Relaxed point defects in Co8Mn7CrS16 (P2)

Each is one defect in a periodic cell, named by the atoms that it adds and removes. Nearby atoms may have rearranged, and its site needn't be the most stable one. Unless it was free, the lattice is the bulk crystal's, which may come from another functional.

One S vacancy (Co16Cr2Mn14S31, net moment 32 μB), relaxed in r2SCAN:
63
Lattice="-7.6042 0 -7.6448 7.6129 10.6375 -0.0088 -15.2084 -21.2751 -15.2897" pbc="T T T"
S -17.163 -17.377 -19.2
S -13.369 -11.993 -19.151
Co -18.957 -15.943 -19.072
Mn -15.289 -15.924 -19.119
Co -15.193 -10.653 -19.136
Co -17.114 -13.898 -18.052
S -11.345 -9.236 -17.303
Mn -16.88 -18.659 -17.204
Mn -13.334 -13.309 -17.184
Co -13.235 -8.029 -17.161
S -15.276 -14.664 -17.103
S -9.698 -11.881 -15.354
Cr -11.658 -10.526 -15.37
S -13.346 -17.325 -15.318
Co -15.202 -16.019 -15.3
Mn -11.398 -15.946 -15.276
Co -14.376 -10.06 -15.262
Mn -11.394 -5.379 -15.292
S -13.411 -12.072 -15.173
Co -7.759 -10.746 -15.214
S -9.429 -6.699 -15.248
Mn -9.512 -13.219 -13.396
S -7.627 -9.353 -13.376
S -11.354 -9.235 -13.394
Co -9.483 -8 -13.378
S -7.518 -4.066 -13.44
S -11.437 -14.62 -13.296
Co -5.721 -2.71 -13.345
Mn -5.781 -7.89 -13.247
Mn -9.478 -2.937 -12.94
S -9.543 -6.658 -11.532
Co -11.392 -5.309 -11.475
S -5.732 -1.366 -11.514
Mn -3.81 0.006 -11.471
S -9.443 -11.918 -11.403
Mn -7.596 -5.317 -11.413
Co -7.53 -0.006 -11.409
S -5.62 -6.604 -11.306
S -7.496 -9.338 -9.621
S -3.799 -3.986 -9.556
S -3.821 1.453 -9.583
Mn -9.385 -7.96 -9.535
S -7.725 -3.97 -9.469
Mn -5.752 -2.64 -9.519
Cr -5.269 0.87 -7.829
S -5.778 -6.681 -7.676
Co -0.002 5.304 -7.654
S -1.839 3.982 -7.578
S -5.869 -1.369 -7.528
S -3.852 1.331 -5.944
Co -1.948 2.585 -5.794
S 0.017 6.638 -5.813
S -3.902 -3.983 -5.703
S -0.073 1.264 -5.667
Mn 1.82 2.655 -5.699
Co 1.836 7.97 -5.701
Mn -3.849 0.013 -3.951
S 1.925 4.078 -3.813
S -1.835 -1.245 -3.706
Co 1.969 2.787 -1.991
S 3.853 6.647 -1.973
Co 5.67 8.027 -1.875
S 0.264 1.217 -1.811
